Relaxed surfaces of Bi6NbCl7O8 (P21/m)

Miller indices refer to the conventional cell with roughly a = 3.9 Å, b = 3.9 Å, c = 54.7 Å, beta = 92.0°. A slab's termination, or an adsorbate's site, needn't be the most stable one. Unless it was free, the lattice is the bulk crystal's, which may come from another functional.

A (001) slab (12 Bi, 14 Cl, 2 Nb and 16 O atoms), relaxed in r2SCAN+rVV10 with the first 35 atoms held:
44
Lattice="3.8618 0 0 0 3.9089 0 0 0 66.9467" pbc="T T F"
O 0.965 2.921 11.827
O 2.896 1.004 12.259
Nb 2.896 3.139 12.31
Cl 2.896 2.904 14.587
Cl 0.965 0.976 17.127
Bi 2.896 2.932 18.494
O 2.896 0.977 19.743
O 0.965 2.932 19.755
Bi 0.965 0.977 21.004
Cl 2.896 2.931 22.347
Cl 0.965 0.977 24.589
Bi 2.896 2.931 25.932
O 2.896 0.977 27.181
O 0.965 2.931 27.193
Bi 0.965 0.977 28.443
Cl 2.896 2.931 29.785
Cl 0.965 0.977 32.026
Bi 2.896 2.931 33.368
O 2.896 0.977 34.618
O 0.965 2.932 34.63
Bi 0.965 0.977 35.88
Cl 2.896 2.931 37.222
Cl 0.965 0.978 39.462
Bi 2.896 2.932 40.804
O 2.896 0.977 42.054
O 0.965 2.932 42.066
Bi 0.965 0.977 43.316
Cl 2.896 2.932 44.658
Cl 0.965 0.978 46.899
Bi 2.896 2.932 48.241
O 2.896 0.978 49.49
O 0.965 2.932 49.502
Bi 0.965 0.978 50.752
Cl 2.896 2.932 52.095
Cl 0.965 0.977 54.337
Cl 0.965 2.871 7.39
O 0.965 0.866 9.727
Nb 0.965 2.64 9.669
O 2.896 2.86 10.149
Bi 2.896 2.932 55.671
O 2.896 0.977 56.92
O 0.965 2.932 56.932
Bi 0.965 0.977 58.179
Cl 2.896 2.933 59.549

A (001) slab (12 Bi, 14 Cl, 2 Nb and 16 O atoms), relaxed in r2SCAN+rVV10:
44
Lattice="3.8618 0 0 0 3.9089 0 0 0 67.246" pbc="T T F"
Cl 0.965 2.85 7.578
Bi 2.896 0.896 8.948
O 0.965 0.895 10.207
O 2.896 2.85 10.195
Bi 0.965 2.85 11.456
Cl 2.896 0.895 12.79
Cl 0.965 2.85 14.998
Bi 2.896 0.895 16.332
O 0.965 0.896 17.593
O 2.896 2.85 17.58
Bi 0.965 2.85 18.841
Cl 2.896 0.896 20.175
Cl 0.965 2.85 22.379
Bi 2.896 0.896 23.714
O 0.965 0.896 24.974
O 2.896 2.85 24.962
Bi 0.965 2.85 26.221
Cl 2.896 0.897 27.58
Cl 0.965 2.877 30.027
Nb 0.965 2.643 32.304
O 0.965 0.867 32.362
O 2.896 2.862 32.784
O 0.965 2.92 34.462
O 2.896 1.006 34.884
Nb 2.896 3.14 34.942
Cl 2.896 2.905 37.219
Cl 0.965 0.976 39.666
Bi 2.896 2.933 41.025
O 2.896 0.978 42.272
O 0.965 2.932 42.284
Bi 0.965 0.978 43.532
Cl 2.896 2.932 44.867
Cl 0.965 0.978 47.071
Bi 2.896 2.932 48.405
O 2.896 0.978 49.653
O 0.965 2.932 49.666
Bi 0.965 0.978 50.914
Cl 2.896 2.932 52.248
Cl 0.965 0.978 54.456
Bi 2.896 2.932 55.79
O 2.896 0.978 57.039
O 0.965 2.932 57.051
Bi 0.965 0.978 58.298
Cl 2.896 2.932 59.668

A (001) slab (24 Bi, 28 Cl, 4 Nb and 32 O atoms), relaxed in r2SCAN+rVV10 with the first 45 atoms held:
88
Lattice="3.8618 0 0 0 3.9089 0 0 0 121.6532" pbc="T T F"
Bi 2.896 2.931 33.368
O 2.896 0.977 34.618
O 0.965 2.932 34.63
Bi 0.965 0.977 35.88
Cl 2.896 2.931 37.222
Cl 0.965 0.978 39.462
Bi 2.896 2.932 40.804
O 2.896 0.977 42.054
O 0.965 2.932 42.066
Bi 0.965 0.977 43.316
Cl 2.896 2.932 44.658
Cl 0.965 0.978 46.899
Bi 2.896 2.932 48.241
O 2.896 0.978 49.49
O 0.965 2.932 49.502
Bi 0.965 0.978 50.752
Cl 2.896 2.932 52.095
Cl 0.965 0.977 54.337
Bi 2.896 2.932 55.679
O 2.896 0.977 56.929
O 0.965 2.932 56.941
Bi 0.965 0.977 58.19
Cl 2.896 2.933 59.557
Cl 0.965 1.005 62.097
Nb 0.965 0.77 64.374
O 0.965 2.905 64.425
O 2.896 0.988 64.857
O 0.965 1.048 66.534
Nb 2.896 1.266 67.016
O 2.896 3.039 66.966
Cl 2.896 1.031 69.294
Cl 0.965 3.012 71.834
Bi 2.896 1.059 73.201
O 2.896 3.013 74.45
O 0.965 1.058 74.461
Bi 0.965 3.013 75.711
Cl 2.896 1.058 77.053
Cl 0.965 3.013 79.296
Bi 2.896 1.058 80.638
O 0.965 1.058 81.9
O 2.896 3.012 81.888
Bi 0.965 3.012 83.15
Cl 2.896 1.058 84.492
Cl 0.965 3.013 86.733
Bi 2.896 1.058 88.075
Cl 0.965 2.87 7.592
O 0.965 0.865 9.93
Nb 0.965 2.641 9.872
O 2.896 2.861 10.351
O 0.965 2.918 12.031
O 2.896 1.005 12.451
Nb 2.896 3.138 12.51
Cl 2.896 2.904 14.788
Cl 0.965 0.975 17.241
Bi 2.896 2.932 18.599
O 2.896 0.976 19.847
O 0.965 2.931 19.859
Bi 0.965 0.976 21.106
Cl 2.896 2.931 22.443
Cl 0.965 0.977 24.646
Bi 2.896 2.931 25.982
O 2.896 0.977 27.231
O 0.965 2.931 27.243
Bi 0.965 0.977 28.491
Cl 2.896 2.931 29.828
Cl 0.965 0.977 32.034
O 0.965 1.058 89.335
O 2.896 3.013 89.323
Bi 0.965 3.013 90.583
Cl 2.896 1.058 91.918
Cl 0.965 3.013 94.113
Bi 2.896 1.058 95.448
O 0.965 1.058 96.709
O 2.896 3.013 96.696
Bi 0.965 3.013 97.956
Cl 2.896 1.059 99.292
Cl 0.965 3.013 101.487
Bi 2.896 1.059 102.823
O 0.965 1.058 104.083
O 2.896 3.013 104.07
Bi 0.965 3.013 105.331
Cl 2.896 1.059 106.665
Cl 0.965 3.013 108.865
Bi 2.896 1.058 110.203
O 0.965 1.059 111.464
O 2.896 3.013 111.451
Bi 0.965 3.013 112.711
Cl 2.896 1.059 114.081
